Relaxed structures: SrZr0.75Sn0.25O3/Ba0.5Ca0.5Zr0.25Hf0.75O3 on Ba0.5Ca0.5Zr0.25Hf0.75O3(001)

Each layer is strained to the substrate's lattice, and an alloy is one ordered cell. In a superlattice, the layers' middles were held while the interfaces relaxed.

Bulk SrZr0.75Sn0.25O3, strained in its (001) plane, started from a⁻a⁻c⁻ tilts (SrZr0.75Sn0.25O3), relaxed in r2SCAN:
{"group": "P-1", "cell": {"a": 5.783, "b": 5.783, "c": 8.192, "alpha": 90.02, "beta": 90.03, "gamma": 90.0}, "sites": [["O", "2i", 0.0166, 0.0702, 0.7496], ["O", "2i", 0.2101, 0.71, 0.9638], ["O", "2i", 0.2221, 0.7186, 0.5365], ["O", "2i", 0.2809, 0.2225, 0.4625], ["O", "2i", 0.2902, 0.2101, 0.0367], ["O", "2i", 0.485, 0.5699, 0.252], ["Sn", "1h", 0.5, 0.5, 0.5], ["Sr", "2i", 0.0276, 0.4954, 0.2523], ["Sr", "2i", 0.4733, 0.9941, 0.7482], ["Zr", "1a", 0, 0, 0], ["Zr", "1b", 0, 0, 0.5], ["Zr", "1e", 0.5, 0.5, 0]]}

Bulk Ba0.5Ca0.5Zr0.25Hf0.75O3, strained in its (001) plane, started from a⁻a⁻c⁻ tilts (Ba0.5Ca0.5Zr0.25Hf0.75O3), relaxed in r2SCAN:
{"group": "P-1", "cell": {"a": 5.783, "b": 5.783, "c": 8.241, "alpha": 90.02, "beta": 90.03, "gamma": 90.0}, "sites": [["Ba", "2i", 0.0101, 0.5104, 0.2506], ["Ca", "2i", 0.4854, 0.9847, 0.7483], ["Hf", "1b", 0, 0, 0.5], ["Hf", "1e", 0.5, 0.5, 0], ["Hf", "1h", 0.5, 0.5, 0.5], ["O", "2i", 0.0667, 0.9675, 0.7488], ["O", "2i", 0.2144, 0.2872, 0.0004], ["O", "2i", 0.2178, 0.2823, 0.4995], ["O", "2i", 0.291, 0.7909, 0.4525], ["O", "2i", 0.2954, 0.7931, 0.0489], ["O", "2i", 0.4671, 0.5651, 0.7499], ["Zr", "1a", 0, 0, 0]]}

A superlattice of the two layers (5 Ba, 6 Ca, 8 Hf, 72 O, 3 Sn, 13 Sr and 13 Zr atoms), relaxed in r2SCAN:
120
Lattice="5.783 0 0 0 5.783 0 0.0026 0.0236 49.2867" pbc="T T T"
O 4.125 1.194 0.054
O 4.668 4.017 0.426
Ba 2.931 5.705 2.035
O 0.218 0.328 2.08
Ca 0.058 2.745 2.147
O 2.469 2.777 2.065
O 4.563 4.094 3.749
O 4.135 1.258 4.063
Hf 2.873 2.894 4.121
Hf 5.771 5.768 4.12
O 1.628 4.532 4.159
O 1.182 1.694 4.502
Ba 2.828 0.069 6.173
Ca 5.691 2.987 6.176
O 3.268 3.067 6.18
O 5.574 5.411 6.176
O 1.194 1.713 7.838
Zr 5.78 0.005 8.241
O 4.119 1.244 8.237
Hf 2.888 2.896 8.241
O 1.658 4.548 8.244
O 4.583 4.08 8.644
O 0.184 0.392 10.311
O 2.511 2.707 10.302
Ca 0.084 2.813 10.316
Ba 2.948 5.73 10.306
O 4.569 4.107 11.97
Hf 5.778 0.007 12.361
O 4.146 1.267 12.366
Hf 2.887 2.899 12.361
O 1.628 4.531 12.357
O 1.204 1.69 12.753
Ba 2.826 0.067 14.417
Ca 5.689 2.984 14.407
O 3.262 3.09 14.42
O 5.589 5.405 14.412
O 1.178 1.72 16.096
O 4.113 1.247 16.53
Hf 2.875 2.897 16.491
O 1.657 4.554 16.462
Zr 5.776 5.775 16.491
O 4.576 4.076 16.875
Ca 0.057 2.769 18.509
O 0.221 0.346 18.562
O 2.477 2.772 18.56
Ba 2.939 5.706 18.58
O 4.64 4.053 20.198
Hf 0.008 0.016 20.635
O 4.122 1.212 20.557
Hf 2.926 2.899 20.63
O 1.683 4.554 20.841
O 1.242 1.669 21.014
O 3.393 2.947 22.649
Ca 0.005 3.083 22.583
O 5.397 5.486 22.634
Sr 2.872 0.162 22.67
O 1.152 1.751 24.256
O 1.69 4.616 24.46
Zr 5.774 0.012 24.676
Zr 2.878 2.914 24.684
O 4.063 1.208 24.926
O 4.543 4.141 25.054
O 0.397 0.166 26.73
Sr 5.739 2.759 26.754
O 2.479 2.943 26.755
Sr 2.92 5.627 26.754
O 4.151 1.298 28.506
O 4.489 4.176 28.477
Zr 5.779 0.02 28.789
Sn 2.885 2.901 28.792
O 1.282 1.637 29.12
O 1.621 4.513 29.067
Sr 2.859 0.171 30.823
O 3.287 2.831 30.831
Sr 0.029 3.062 30.833
O 5.379 5.699 30.841
O 1.212 1.694 32.601
O 1.671 4.584 32.606
Zr 5.778 0.017 32.902
Zr 2.887 2.909 32.902
O 4.103 1.233 33.199
O 4.562 4.123 33.203
O 0.403 0.114 34.954
Sr 5.745 2.755 34.965
O 2.483 2.996 34.967
Sr 2.915 5.641 34.969
O 4.153 1.303 36.699
O 4.493 4.177 36.691
Zr 5.78 0.019 36.998
Sn 2.889 2.91 36.998
O 1.284 1.643 37.306
O 1.625 4.518 37.298
Sr 2.863 0.179 39.028
O 3.294 2.825 39.03
Sr 0.032 3.065 39.032
O 5.375 5.707 39.043
O 1.217 1.696 40.785
O 1.679 4.587 40.806
Zr 5.784 0.02 41.093
Zr 2.894 2.908 41.093
O 4.107 1.232 41.386
O 4.571 4.123 41.396
O 0.406 0.135 43.144
Sr 5.756 2.754 43.155
O 2.493 2.968 43.155
Sr 2.922 5.647 43.163
O 4.496 4.184 44.844
O 4.164 1.304 44.936
Sn 2.897 2.915 45.184
Zr 0.009 5.788 45.188
O 1.632 4.516 45.445
O 1.301 1.634 45.52
Sr 2.879 0.174 47.199
O 3.295 2.929 47.211
Sr 0.048 3.033 47.245
O 5.41 5.615 47.238
O 1.283 1.643 48.956
O 1.709 4.577 49.038
Zr 2.933 2.909 49.273
Zr 0.017 5.799 49.279
